Relaxed structures: Tl(0001) on ScPO4(100) (zircon structure)

The metal film is strained to fit the substrate, and the learned potential PET-MAD placed it. DFT then relaxed the substrate's upper half and the film's two nearest planes, with the rest of the film rigid.

The interface (72 O, 18 P, 18 Sc and 40 Tl atoms), relaxed in r2SCAN+rVV10:
148
Lattice="0 6.565 0 -17.3691 0 0 0 0 30.8591" pbc="T T F"
O -13.421 0.001 5.501
O -7.631 0.001 5.501
O -1.841 0.001 5.501
O -14.081 3.282 5.5
O -8.291 3.282 5.5
O -2.501 3.282 5.5
P -14.468 0 6.591
P -8.678 0 6.591
P -2.889 0 6.591
O -15.491 1.169 6.576
O -9.701 1.169 6.576
O -3.911 1.169 6.576
O -12.009 2.115 6.573
O -6.219 2.115 6.573
O -0.43 2.115 6.573
P -13.033 3.283 6.59
P -7.244 3.283 6.59
P -1.454 3.283 6.59
O -12.01 4.452 6.573
O -6.22 4.452 6.573
O -0.43 4.452 6.573
O -15.493 5.397 6.571
O -9.703 5.397 6.571
O -3.914 5.397 6.571
Sc -11.672 0 6.744
Sc -5.882 0 6.744
Sc -0.093 0 6.744
Sc -15.829 3.284 6.745
Sc -10.039 3.284 6.745
Sc -4.249 3.284 6.745
O -13.938 3.284 7.872
O -8.148 3.284 7.872
O -2.358 3.284 7.872
O -13.564 6.563 7.872
O -7.774 6.563 7.872
O -1.984 6.563 7.872
O -16.39 3.283 8.785
O -10.6 3.283 8.785
O -4.81 3.283 8.785
O -16.902 6.564 8.785
O -11.113 6.564 8.785
O -5.323 6.564 8.785
P -15.922 0 9.972
Sc -13.027 0 9.972
P -10.132 0 9.972
Sc -7.237 0 9.972
P -4.342 0 9.972
Sc -1.448 0 9.972
O -14.947 1.187 9.972
O -9.157 1.187 9.972
O -3.367 1.187 9.972
O -12.554 2.095 9.972
O -6.765 2.095 9.972
O -0.975 2.095 9.972
Sc -14.474 3.283 9.972
P -11.579 3.283 9.972
Sc -8.685 3.283 9.972
P -5.79 3.283 9.972
Sc -2.895 3.283 9.972
P 0 3.283 9.972
O -12.554 4.47 9.972
O -6.765 4.47 9.972
O -0.975 4.47 9.972
O -14.947 5.378 9.972
O -9.157 5.378 9.972
O -3.367 5.378 9.972
O -16.904 0 11.156
O -5.325 0 11.156
O -16.386 3.283 11.156
O -10.596 3.281 11.156
O -4.807 3.28 11.156
O -11.114 6.564 11.156
O -13.951 3.278 12.055
O -8.164 3.271 12.054
O -2.374 3.281 12.056
O -13.546 6.561 12.056
O -7.757 6.555 12.054
O -1.969 6.56 12.055
Sc -15.854 3.277 13.219
Sc -10.064 3.27 13.216
Sc -4.276 3.278 13.219
Sc -11.643 6.559 13.219
Sc -5.854 6.553 13.214
Sc -0.065 6.561 13.22
O -15.483 1.167 13.326
O -9.691 1.163 13.316
O -3.906 1.166 13.323
O -12.013 2.102 13.317
O -6.224 2.1 13.325
O -0.436 2.104 13.31
P -13.025 3.275 13.306
P -7.237 3.272 13.306
P -1.447 3.276 13.307
O -12.013 4.448 13.32
O -6.228 4.447 13.308
O -0.435 4.45 13.328
O -15.483 5.386 13.316
O -9.693 5.382 13.327
O -3.906 5.386 13.318
P -14.472 6.559 13.308
P -8.681 6.554 13.308
P -2.894 6.558 13.307
O -14.044 3.273 14.431
O -8.257 3.264 14.43
O -2.467 3.274 14.432
O -7.657 6.549 14.43
O -13.45 6.556 14.432
O -1.874 6.559 14.432
Tl -10.487 1.517 16.814
Tl -0.009 1.545 16.821
Tl -7.019 1.592 16.823
Tl -15.699 4.833 16.822
Tl -12.202 4.808 16.835
Tl -5.24 4.798 16.815
Tl -3.552 1.533 16.854
Tl -13.933 1.563 16.881
Tl -1.78 4.84 16.877
Tl -8.747 4.885 16.918
Tl -15.706 0.295 19.472
Tl -12.144 0.312 19.466
Tl -5.245 0.281 19.47
Tl -8.738 0.37 19.485
Tl -1.756 0.352 19.461
Tl -13.944 3.636 19.468
Tl -10.464 3.574 19.467
Tl -6.942 3.629 19.467
Tl -3.55 3.6 19.472
Tl -0.003 3.574 19.474
Tl -13.94 1.621 21.969
Tl -10.466 1.621 21.969
Tl -6.992 1.621 21.969
Tl -3.519 1.621 21.969
Tl -0.045 1.621 21.969
Tl -15.677 4.904 21.969
Tl -12.203 4.904 21.969
Tl -8.729 4.904 21.969
Tl -5.256 4.904 21.969
Tl -1.782 4.904 21.969
Tl -15.677 0.527 24.727
Tl -12.203 0.527 24.727
Tl -8.729 0.527 24.727
Tl -5.256 0.527 24.727
Tl -1.782 0.527 24.727
Tl -13.94 3.809 24.727
Tl -10.466 3.809 24.727
Tl -6.992 3.809 24.727
Tl -3.519 3.809 24.727
Tl -0.045 3.809 24.727

The strained film alone (40 Tl atoms), relaxed in r2SCAN+rVV10:
40
Lattice="0 6.565 0 -17.3691 0 0 0 0 30.8591" pbc="T T F"
Tl -10.487 1.517 16.814
Tl -0.009 1.545 16.821
Tl -7.019 1.592 16.823
Tl -15.699 4.833 16.822
Tl -12.202 4.808 16.835
Tl -5.24 4.798 16.815
Tl -3.552 1.533 16.854
Tl -13.933 1.563 16.881
Tl -1.78 4.84 16.877
Tl -8.747 4.885 16.918
Tl -15.706 0.295 19.472
Tl -12.144 0.312 19.466
Tl -5.245 0.281 19.47
Tl -8.738 0.37 19.485
Tl -1.756 0.352 19.461
Tl -13.944 3.636 19.468
Tl -10.464 3.574 19.467
Tl -6.942 3.629 19.467
Tl -3.55 3.6 19.472
Tl -0.003 3.574 19.474
Tl -13.94 1.621 21.969
Tl -10.466 1.621 21.969
Tl -6.992 1.621 21.969
Tl -3.519 1.621 21.969
Tl -0.045 1.621 21.969
Tl -15.677 4.904 21.969
Tl -12.203 4.904 21.969
Tl -8.729 4.904 21.969
Tl -5.256 4.904 21.969
Tl -1.782 4.904 21.969
Tl -15.677 0.527 24.727
Tl -12.203 0.527 24.727
Tl -8.729 0.527 24.727
Tl -5.256 0.527 24.727
Tl -1.782 0.527 24.727
Tl -13.94 3.809 24.727
Tl -10.466 3.809 24.727
Tl -6.992 3.809 24.727
Tl -3.519 3.809 24.727
Tl -0.045 3.809 24.727

The substrate's slab alone (72 O, 18 P and 18 Sc atoms), relaxed in r2SCAN+rVV10:
108
Lattice="0 6.565 0 -17.3691 0 0 0 0 30.8591" pbc="T T F"
O -13.421 0.001 5.501
O -7.631 0.001 5.501
O -1.841 0.001 5.501
O -14.081 3.282 5.5
O -8.291 3.282 5.5
O -2.501 3.282 5.5
P -14.468 0 6.591
P -8.678 0 6.591
P -2.889 0 6.591
O -15.491 1.169 6.576
O -9.701 1.169 6.576
O -3.911 1.169 6.576
O -12.009 2.115 6.573
O -6.219 2.115 6.573
O -0.43 2.115 6.573
P -13.033 3.283 6.59
P -7.244 3.283 6.59
P -1.454 3.283 6.59
O -12.01 4.452 6.573
O -6.22 4.452 6.573
O -0.43 4.452 6.573
O -15.493 5.397 6.571
O -9.703 5.397 6.571
O -3.914 5.397 6.571
Sc -11.672 0 6.744
Sc -5.882 0 6.744
Sc -0.093 0 6.744
Sc -15.829 3.284 6.745
Sc -10.039 3.284 6.745
Sc -4.249 3.284 6.745
O -13.938 3.284 7.872
O -8.148 3.284 7.872
O -2.358 3.284 7.872
O -13.564 6.563 7.872
O -7.774 6.563 7.872
O -1.984 6.563 7.872
O -16.39 3.283 8.785
O -10.6 3.283 8.785
O -4.81 3.283 8.785
O -16.902 6.564 8.785
O -11.113 6.564 8.785
O -5.323 6.564 8.785
P -15.922 0 9.972
Sc -13.027 0 9.972
P -10.132 0 9.972
Sc -7.237 0 9.972
P -4.342 0 9.972
Sc -1.448 0 9.972
O -14.947 1.187 9.972
O -9.157 1.187 9.972
O -3.367 1.187 9.972
O -12.554 2.095 9.972
O -6.765 2.095 9.972
O -0.975 2.095 9.972
Sc -14.474 3.283 9.972
P -11.579 3.283 9.972
Sc -8.685 3.283 9.972
P -5.79 3.283 9.972
Sc -2.895 3.283 9.972
P 0 3.283 9.972
O -12.554 4.47 9.972
O -6.765 4.47 9.972
O -0.975 4.47 9.972
O -14.947 5.378 9.972
O -9.157 5.378 9.972
O -3.367 5.378 9.972
O -16.903 0 11.158
O -11.113 0 11.158
O -5.323 0 11.158
O -16.388 3.283 11.157
O -10.598 3.283 11.157
O -4.809 3.283 11.157
O -13.937 3.284 12.069
O -8.148 3.284 12.069
O -2.358 3.284 12.069
O -13.564 6.562 12.068
O -7.774 6.562 12.068
O -1.984 6.562 12.068
Sc -15.826 3.283 13.199
Sc -10.037 3.283 13.199
Sc -4.247 3.283 13.199
Sc -11.671 6.564 13.2
Sc -5.881 6.564 13.2
Sc -0.092 6.564 13.2
O -15.489 1.169 13.364
O -9.7 1.169 13.364
O -3.91 1.169 13.364
O -12.009 2.113 13.368
O -6.219 2.113 13.368
O -0.429 2.113 13.368
P -13.032 3.282 13.351
P -7.242 3.282 13.351
P -1.452 3.282 13.351
O -12.009 4.45 13.369
O -6.219 4.45 13.369
O -0.429 4.45 13.369
O -15.493 5.397 13.369
O -9.703 5.397 13.369
O -3.914 5.397 13.369
P -14.468 6.564 13.35
P -8.678 6.564 13.35
P -2.888 6.564 13.35
O -14.079 3.28 14.441
O -8.289 3.28 14.441
O -2.499 3.28 14.441
O -13.42 6.564 14.44
O -7.63 6.564 14.44
O -1.841 6.564 14.44

The strained film alone (40 Tl atoms), relaxed in r2SCAN+rVV10:
40
Lattice="0 6.565 0 -17.3691 0 0 0 0 30.8591" pbc="T T F"
Tl -13.944 0.91 16.91
Tl -10.47 0.91 16.91
Tl -6.996 0.91 16.91
Tl -3.522 0.91 16.911
Tl -0.049 0.91 16.91
Tl -15.681 4.193 16.91
Tl -12.207 4.193 16.911
Tl -8.733 4.193 16.91
Tl -5.259 4.193 16.911
Tl -1.786 4.193 16.91
Tl -13.941 2.957 19.508
Tl -10.467 2.957 19.508
Tl -6.993 2.957 19.508
Tl -3.519 2.957 19.508
Tl -0.046 2.957 19.508
Tl -15.678 6.24 19.508
Tl -12.204 6.24 19.508
Tl -8.73 6.24 19.508
Tl -5.256 6.24 19.509
Tl -1.783 6.24 19.508
Tl -13.943 0.979 21.99
Tl -10.469 0.979 21.99
Tl -6.995 0.979 21.99
Tl -3.521 0.979 21.99
Tl -0.048 0.979 21.99
Tl -15.68 4.262 21.99
Tl -12.206 4.262 21.99
Tl -8.732 4.262 21.99
Tl -5.258 4.262 21.99
Tl -1.784 4.262 21.99
Tl -13.943 3.168 24.748
Tl -10.469 3.168 24.748
Tl -6.995 3.168 24.748
Tl -3.521 3.168 24.748
Tl -0.048 3.168 24.748
Tl -15.68 6.45 24.748
Tl -12.206 6.45 24.748
Tl -8.732 6.45 24.748
Tl -5.258 6.45 24.748
Tl -1.784 6.45 24.748
